Relaxed structures: Pbam Bi2Al4O9(100) on Fm-3m SrO(100)

3 cells of Bi2Al4O9(100) on 10 of SrO(100), with [010] along [01-3]; the film is strained by +0.5% and −4.4% in the plane and +1.3% along its normal. The learned potential PET-MAD placed the film on the substrate, for up to three pairs of terminations. DFT then relaxed up to 6 Å on each side of the interface, with the rest of the substrate held and the rest of the film rigid, and the same atoms of each slab alone.

The interface (60 Al, 30 Bi, 205 O and 70 Sr atoms), relaxed in r2SCAN+rVV10:
365
Lattice="3.6408 7.2816 0 -14.5632 7.2816 0 0 0 51.84" pbc="T T F"
Sr 0 0 6.813
Sr -7.282 3.641 6.813
Sr -3.641 3.641 6.813
Sr 0 3.641 6.813
Sr -10.923 7.282 6.813
Sr -7.282 7.282 6.813
Sr -3.641 7.282 6.813
Sr 0 7.282 6.813
Sr -10.923 10.922 6.813
Sr -7.282 10.922 6.813
O -1.821 1.816 6.884
O -9.103 5.457 6.884
O -5.462 5.457 6.884
O -1.822 5.457 6.884
O 1.819 5.457 6.884
O -12.744 9.098 6.884
O -9.103 9.098 6.884
O -5.462 9.098 6.884
O -1.822 9.098 6.884
O -9.103 12.738 6.884
O -0.001 0.001 9.364
Sr -1.82 1.822 9.363
O -7.283 3.642 9.364
O -3.642 3.642 9.364
O -0.001 3.642 9.364
Sr -9.102 5.463 9.363
Sr -5.461 5.463 9.363
Sr -1.82 5.463 9.363
Sr 1.821 5.463 9.363
O -10.924 7.283 9.364
O -7.283 7.283 9.364
O -3.642 7.283 9.364
O -0.001 7.283 9.364
Sr -12.742 9.104 9.363
Sr -9.102 9.104 9.363
Sr -5.461 9.104 9.363
Sr -1.82 9.104 9.363
O -10.924 10.924 9.364
O -7.283 10.924 9.364
Sr -9.102 12.744 9.363
Sr 0 0 11.944
O -1.82 1.82 11.944
Sr -7.282 3.641 11.944
Sr -3.641 3.641 11.944
Sr 0 3.641 11.944
O -9.102 5.461 11.944
O -5.461 5.461 11.944
O -1.82 5.461 11.944
O 1.82 5.461 11.944
Sr -10.922 7.282 11.944
Sr -7.282 7.282 11.944
Sr -3.641 7.282 11.944
Sr 0 7.282 11.944
O -12.743 9.102 11.944
O -9.102 9.102 11.944
O -5.461 9.102 11.944
O -1.82 9.102 11.944
Sr -10.922 10.922 11.944
Sr -7.282 10.922 11.944
O -9.102 12.743 11.944
O 0 0 14.519
Sr -1.82 1.82 14.519
O -7.282 3.641 14.519
O -3.641 3.641 14.519
O 0 3.641 14.519
Sr -9.102 5.461 14.519
Sr -5.461 5.461 14.519
Sr -1.82 5.461 14.519
Sr 1.82 5.461 14.519
O -10.922 7.282 14.519
O -7.282 7.282 14.519
O -3.641 7.282 14.519
O 0 7.282 14.519
Sr -12.743 9.102 14.519
Sr -9.102 9.102 14.519
Sr -5.461 9.102 14.519
Sr -1.82 9.102 14.519
O -10.922 10.922 14.519
O -7.282 10.922 14.519
Sr -9.102 12.743 14.519
Sr 0 0 17.093
O -1.82 1.82 17.093
Sr -7.282 3.641 17.093
Sr -3.641 3.641 17.093
Sr 0 3.641 17.093
O -9.102 5.461 17.093
O -5.461 5.461 17.093
O -1.82 5.461 17.093
O 1.82 5.461 17.093
Sr -10.922 7.282 17.093
Sr -7.282 7.282 17.093
Sr -3.641 7.282 17.093
Sr 0 7.282 17.093
O -12.743 9.102 17.093
O -9.102 9.102 17.093
O -5.461 9.102 17.093
O -1.82 9.102 17.093
Sr -10.922 10.922 17.093
Sr -7.282 10.922 17.093
O -9.102 12.743 17.093
O -7.294 10.894 19.494
O 0.047 3.634 19.624
Sr 1.854 5.54 19.598
Sr -12.658 9.037 19.638
O -10.918 10.936 19.647
Sr -9.04 12.711 19.622
O 0.021 0.065 19.695
Sr -1.824 1.842 19.673
O -3.668 3.698 19.741
Sr -9.138 5.344 19.681
Sr -5.486 5.481 19.7
Sr -1.814 5.47 19.707
O -10.888 7.248 19.683
O -7.308 7.251 19.709
O -0.001 7.303 19.715
Sr -9.064 9.145 19.698
Sr -5.516 9.128 19.729
Sr -1.827 9.12 19.67
O -7.261 3.642 19.76
O -3.64 7.254 19.757
Sr 0.299 3.537 21.981
O 1.827 5.515 22.019
O -1.799 9.119 22.128
Sr -10.764 11.183 22.076
O -9.187 12.893 22.072
O -1.781 1.936 22.15
O -9.095 5.331 22.201
Sr -10.92 6.948 22.163
Sr -7.518 7.306 22.156
O -5.499 8.966 22.183
Sr 0.002 0.032 22.328
Sr -3.724 3.578 22.321
O -1.816 5.506 22.251
Sr 0.094 7.321 22.31
Sr -3.508 7.413 22.285
O -12.595 9.048 22.281
O -9.112 9.16 22.265
Sr -3.753 10.866 22.377
O -5.653 5.49 22.543
Sr -7.113 10.482 23.319
Bi -11.014 9.215 24.327
Bi -1.277 4.518 24.364
Bi -5.618 6.46 24.569
O -3.306 4.528 24.843
O -7.57 7.205 25.289
O -5.616 9.219 25.284
O -10.564 11.218 25.311
O -10.535 7.497 25.408
O -0.975 6.285 25.534
O -8.181 9.862 25.549
O 1.433 4.94 25.647
O -5.907 4.783 25.739
O -3.357 7.388 25.669
O -12.594 9.58 25.657
O -1.011 2.951 25.841
Al -9.077 7.02 26.205
Al -4.318 4.324 26.268
Al -4.433 8.547 26.336
Al -7.011 8.832 26.447
Al 0.438 2.277 26.461
Al -9.344 10.702 26.464
Al -11.978 11.217 26.558
Al 0.305 5.684 26.657
Al -2.308 6.467 26.791
O -4.386 2.784 26.996
O -9.376 5.497 26.977
O 0.187 0.697 27.073
O -5.692 7.7 27.394
O -3.643 5.457 27.576
O -8.424 8.065 27.605
O -3.639 9.511 27.566
O -10.624 10.033 27.586
O -8.559 11.805 27.592
O 1.071 6.845 27.73
O 1.172 3.353 27.768
O -1.03 5.194 27.773
O -6.484 10.091 27.833
O -11.293 12.502 27.792
Al -6.811 11.814 27.922
Bi -6.985 5.693 28.046
Al 2.831 6.913 27.967
Bi -11.818 8.071 28.032
Al -1.936 9.339 27.985
Bi -2.095 3.182 28.09
O -1.747 7.606 28.054
Bi -5.114 9.272 29.207
Bi -9.988 11.696 29.268
Al -8.726 8.07 29.433
Al 0.96 3.182 29.526
O -7.837 3.934 29.503
Al -3.874 5.595 29.474
Bi -0.287 6.795 29.454
O 0.633 8.737 29.548
O -9.049 13.625 29.513
O 3.017 7.376 29.632
O -1.813 9.869 29.614
O -6.67 12.276 29.595
O -5.584 5.324 29.667
O -10.434 7.738 29.656
O -12.806 8.918 29.746
O -0.737 2.849 29.754
O -3.098 4.079 29.811
O -7.952 6.534 29.778
Al -1.468 1.331 30.661
Al -3.966 2.585 30.659
Al -6.323 3.758 30.661
O 1.531 4.385 30.659
Al -8.821 5.012 30.659
Al -11.177 6.186 30.661
O -3.323 6.812 30.659
Al -13.675 7.439 30.659
O -8.178 9.239 30.659
O 1.368 7.134 31.632
O -1.034 8.34 31.637
O -3.486 9.561 31.632
O -5.888 10.768 31.637
O -8.341 11.989 31.632
O -10.742 13.195 31.637
O 0.026 1.373 31.741
O -4.828 3.8 31.741
O -9.682 6.228 31.741
O -2.462 2.464 31.78
O -7.316 4.892 31.78
Al 2.106 5.545 31.826
O -12.17 7.319 31.78
Al -2.749 7.972 31.826
Al -7.603 10.399 31.826
Bi -1.501 4.406 31.95
Bi -6.355 6.833 31.95
Bi -11.21 9.26 31.95
Bi 0.32 8.044 33.266
Bi -4.534 10.471 33.266
Bi -9.389 12.899 33.266
Al 0.286 1.905 33.389
Al -4.569 4.332 33.389
O -0.641 6.104 33.435
Al -9.423 6.759 33.389
O -5.496 8.531 33.435
O -10.35 10.959 33.435
O 1.847 5.015 33.475
O -3.007 7.442 33.475
O -7.862 9.869 33.475
O -0.451 3.494 33.58
O -2.854 4.7 33.579
O -5.306 5.921 33.58
O -7.709 7.127 33.579
O -10.16 8.348 33.58
O -12.563 9.554 33.579
O -0.292 0.746 34.556
O -5.146 3.173 34.556
Al 0.352 4.972 34.555
O -10.001 5.6 34.556
Al -2.146 6.226 34.557
Al -4.503 7.399 34.555
Al -7 8.653 34.557
Al -9.357 9.826 34.555
Al -11.855 11.08 34.557
O 1.059 6.498 35.532
O -1.346 7.704 35.532
O -3.796 8.925 35.532
O -6.2 10.131 35.532
O -8.65 11.352 35.532
O -11.054 12.558 35.532
O 1.214 3.757 35.638
O -3.64 6.184 35.638
O -8.495 8.611 35.638
O -1.153 5.092 35.678
Al 2.773 6.867 35.723
O -6.008 7.519 35.678
Al -2.081 9.294 35.723
O -10.862 9.946 35.678
Al -6.936 11.722 35.723
Bi -2.115 3.153 35.845
Bi -6.97 5.58 35.845
Bi -11.824 8.007 35.845
Bi -0.293 6.795 37.164
Bi -5.148 9.222 37.164
Bi -10.002 11.649 37.164
Al 0.953 3.226 37.285
Al -3.902 5.653 37.285
Al -8.756 8.08 37.285
O 0.668 8.733 37.332
O -4.187 11.161 37.332
O -9.041 13.588 37.332
O 3.035 7.398 37.371
O -1.82 9.825 37.371
O -6.674 12.253 37.371
O -0.762 2.858 37.476
O -3.167 4.062 37.474
O -5.616 5.285 37.476
O -8.021 6.489 37.474
O -10.471 7.712 37.476
O -12.876 8.916 37.474
Al -1.468 1.331 38.454
Al -3.966 2.585 38.452
Al -6.323 3.758 38.454
O 1.531 4.385 38.452
Al -8.821 5.012 38.452
Al -11.177 6.186 38.454
O -3.323 6.812 38.452
Al -13.675 7.439 38.452
O -8.178 9.239 38.452
O 1.358 7.12 39.427
O -1.034 8.316 39.431
O -3.497 9.547 39.427
O -5.888 10.743 39.431
O -8.351 11.974 39.427
O -10.743 13.171 39.431
O 0.035 1.393 39.472
O -4.82 3.821 39.472
O -9.674 6.248 39.472
O -2.467 2.458 39.572
O -7.322 4.885 39.572
Al 2.111 5.548 39.637
O -12.176 7.312 39.572
Al -2.743 7.976 39.637
Al -7.598 10.403 39.637
Bi -1.504 4.386 39.717
Bi -6.358 6.813 39.717
Bi -11.213 9.24 39.717
Al 0.256 1.832 41.143
Al -4.598 4.259 41.143
Al -9.453 6.686 41.143
Bi 0.32 8.034 41.074
Bi -4.534 10.461 41.074
Bi -9.388 12.889 41.074
O -0.437 3.443 41.294
O -2.896 4.683 41.293
O -5.291 5.87 41.294
O -7.75 7.11 41.293
O -10.145 8.298 41.294
O -12.605 9.537 41.293
O 1.952 5.238 41.428
O -0.673 6.044 41.362
O -2.902 7.665 41.428
O -5.527 8.472 41.362
O -7.757 10.092 41.428
O -10.382 10.899 41.362
O -0.402 0.507 42.014
O -5.256 2.935 42.014
O -10.111 5.362 42.014
Al 0.198 4.72 42.418
Al -2.248 5.951 42.425
Al -4.657 7.147 42.418
Al -7.102 8.378 42.425
Al -9.511 9.574 42.418
Al -11.957 10.805 42.425
Al 2.553 6.428 42.773
Al -2.302 8.855 42.773
Al -7.156 11.282 42.773
O 1.26 3.841 43.456
O -3.594 6.269 43.456
O -8.449 8.696 43.456
O -1.159 5.061 43.601
O 1.123 6.74 43.628
O -6.013 7.489 43.601
O -1.199 7.873 43.604
O -3.731 9.167 43.628
O -10.868 9.916 43.601
O -6.053 10.3 43.604
O -8.585 11.594 43.628
O -10.908 12.727 43.604
Bi -0.437 6.51 44.889
Bi -5.292 8.937 44.889
Bi -10.146 11.364 44.889

The strained slab of Pbam Bi2Al4O9(100) alone (60 Al, 30 Bi and 135 O atoms), relaxed in r2SCAN+rVV10:
225
Lattice="3.6408 7.2816 0 -14.5632 7.2816 0 0 0 34.56" pbc="T T F"
Bi -1.439 4.727 6.953
Bi -6.295 7.155 6.953
Bi -11.147 9.582 6.952
O -3.132 4.3 7.957
O -7.986 6.727 7.959
O -12.842 9.156 7.954
O -0.697 6.188 8.21
O -5.552 8.616 8.209
O -10.406 11.042 8.21
O -0.569 3.588 8.427
O 1.785 4.941 8.361
O -5.422 6.016 8.425
O -3.069 7.37 8.36
O -10.279 8.442 8.426
O -7.925 9.795 8.36
Al 0.501 2.382 9.031
Al -4.354 4.81 9.032
Al -9.209 7.237 9.033
Al 0.381 5.199 9.352
Al -1.967 6.614 9.442
Al -4.474 7.626 9.351
Al -6.822 9.041 9.442
Al -9.328 10.053 9.353
Al -11.676 11.468 9.442
O -0.358 1.128 9.811
O -5.215 3.556 9.811
O -10.069 5.984 9.812
O 1.153 3.53 10.393
O -3.702 5.958 10.393
O -8.557 8.386 10.393
O -1.151 5.23 10.487
O 1.089 6.485 10.518
O -6.006 7.656 10.487
O -1.301 7.876 10.513
O -3.766 8.912 10.518
O -10.861 10.083 10.488
O -6.155 10.303 10.512
O -8.62 11.339 10.518
O -11.01 12.73 10.513
Al 2.762 7.015 10.68
Al -2.093 9.443 10.68
Al -6.947 11.87 10.681
Bi -2.104 3.2 10.772
Bi -6.958 5.627 10.771
Bi -11.813 8.054 10.772
Bi -0.28 6.854 12.091
Bi -5.135 9.281 12.091
Bi -9.989 11.708 12.091
O -2.942 1.501 12.245
Al 0.971 3.25 12.194
O -7.796 3.928 12.245
Al -3.883 5.677 12.194
O -12.651 6.354 12.246
Al -8.737 8.104 12.194
O -0.746 2.93 12.39
O -3.138 4.11 12.431
O -5.601 5.358 12.39
O -7.992 6.537 12.431
O 3.039 7.426 12.352
O -10.455 7.784 12.39
O -12.847 8.965 12.432
O -1.816 9.853 12.352
O -6.67 12.28 12.352
Al -1.457 1.369 13.38
Al -3.955 2.623 13.378
Al -6.311 3.797 13.38
O 1.542 4.423 13.378
Al -8.809 5.05 13.378
Al -11.166 6.224 13.38
O -3.312 6.85 13.378
Al -13.664 7.477 13.378
O -8.166 9.277 13.378
O 1.379 7.172 14.351
O -1.023 8.378 14.356
O -3.475 9.599 14.351
O -5.877 10.806 14.356
O -8.329 12.027 14.351
O -10.731 13.233 14.356
O 0.038 1.411 14.46
O -2.45 2.502 14.499
O -4.817 3.839 14.46
O -7.305 4.93 14.499
Al 2.117 5.583 14.545
O -9.671 6.266 14.46
O -12.159 7.357 14.499
Al -2.737 8.01 14.545
Al -7.592 10.437 14.545
Bi -1.49 4.444 14.669
Bi -6.344 6.871 14.669
Bi -11.199 9.298 14.669
Bi 0.331 8.082 15.985
Bi -4.523 10.509 15.985
Bi -9.378 12.937 15.985
Al 0.297 1.943 16.108
Al -4.558 4.37 16.108
Al -9.412 6.797 16.108
O 1.858 5.053 16.194
O -0.63 6.142 16.154
O -2.996 7.48 16.194
O -5.484 8.57 16.154
O -7.851 9.907 16.194
O -10.339 10.997 16.154
O -0.44 3.532 16.3
O -2.843 4.738 16.298
O -5.295 5.959 16.3
O -7.697 7.165 16.298
O -10.149 8.387 16.3
O -12.552 9.592 16.298
O -0.281 0.784 17.275
O -5.135 3.211 17.275
Al 0.363 5.01 17.275
O -9.99 5.638 17.275
Al -2.135 6.264 17.277
Al -4.491 7.437 17.275
Al -6.989 8.691 17.277
Al -9.346 9.864 17.275
Al -11.843 11.118 17.277
O 1.07 6.536 18.252
O -1.334 7.742 18.252
O -3.785 8.963 18.252
O -6.189 10.169 18.252
O -8.639 11.39 18.252
O -11.043 12.596 18.252
O 1.225 3.795 18.357
O -1.142 5.13 18.397
O -3.629 6.222 18.357
Al 2.784 6.905 18.443
O -5.996 7.557 18.397
O -8.484 8.649 18.357
Al -2.07 9.332 18.443
O -10.851 9.984 18.397
Al -6.924 11.76 18.443
Bi -2.104 3.191 18.564
Bi -6.958 5.618 18.564
Bi -11.813 8.046 18.564
Bi -0.282 6.833 19.883
Bi -5.137 9.26 19.883
Bi -9.991 11.687 19.883
Al 0.964 3.264 20.004
Al -3.891 5.691 20.004
Al -8.745 8.118 20.004
O -2.962 1.49 20.051
O -7.816 3.917 20.051
O -12.671 6.344 20.051
O 3.046 7.436 20.09
O -1.809 9.864 20.09
O -6.663 12.291 20.09
O -0.751 2.896 20.195
O -3.156 4.1 20.194
O -5.605 5.323 20.195
O -8.01 6.527 20.194
O -10.46 7.75 20.195
O -12.865 8.954 20.194
Al -1.457 1.369 21.173
Al -3.955 2.623 21.171
Al -6.311 3.797 21.173
O 1.542 4.423 21.172
Al -8.809 5.05 21.171
Al -11.166 6.224 21.173
O -3.312 6.85 21.172
Al -13.664 7.477 21.171
O -8.166 9.277 21.172
O 1.369 7.158 22.146
O -1.023 8.354 22.15
O -3.486 9.585 22.146
O -5.877 10.781 22.15
O -8.34 12.012 22.146
O -10.731 13.209 22.15
O 0.046 1.431 22.191
O -4.808 3.859 22.191
O -9.663 6.286 22.191
O -2.456 2.496 22.291
O -7.311 4.923 22.291
O -12.165 7.35 22.291
Bi -1.493 4.424 22.436
Al 2.122 5.586 22.356
Bi -6.347 6.851 22.436
Al -2.732 8.014 22.356
Bi -11.201 9.278 22.436
Al -7.587 10.441 22.356
Bi 0.332 8.072 23.793
Bi -4.523 10.499 23.793
Bi -9.377 12.927 23.793
Al 0.267 1.87 23.862
Al -4.587 4.297 23.862
Al -9.441 6.724 23.862
O -0.425 3.481 24.013
O -2.885 4.721 24.012
O -5.28 5.909 24.013
O -7.739 7.148 24.012
O -10.134 8.336 24.013
O -12.593 9.576 24.012
O 1.963 5.276 24.148
O -0.662 6.082 24.082
O -2.891 7.703 24.148
O -5.516 8.51 24.082
O -7.746 10.13 24.148
O -10.371 10.937 24.082
O -0.391 0.546 24.734
O -5.245 2.973 24.734
O -10.1 5.4 24.734
Al 0.209 4.758 25.138
Al -2.237 5.989 25.144
Al -4.645 7.185 25.138
Al -7.091 8.416 25.144
Al -9.5 9.612 25.138
Al -11.945 10.844 25.144
Al 2.564 6.466 25.492
Al -2.291 8.893 25.492
Al -7.145 11.32 25.492
O 1.271 3.879 26.175
O -3.583 6.307 26.175
O -8.437 8.734 26.175
O -1.148 5.1 26.32
O 1.135 6.778 26.347
O -6.002 7.527 26.32
O -1.188 7.911 26.323
O -3.72 9.205 26.347
O -10.857 9.954 26.32
O -6.042 10.338 26.323
O -8.574 11.633 26.347
O -10.897 12.765 26.323
Bi -0.426 6.548 27.608
Bi -5.281 8.975 27.608
Bi -10.135 11.402 27.608
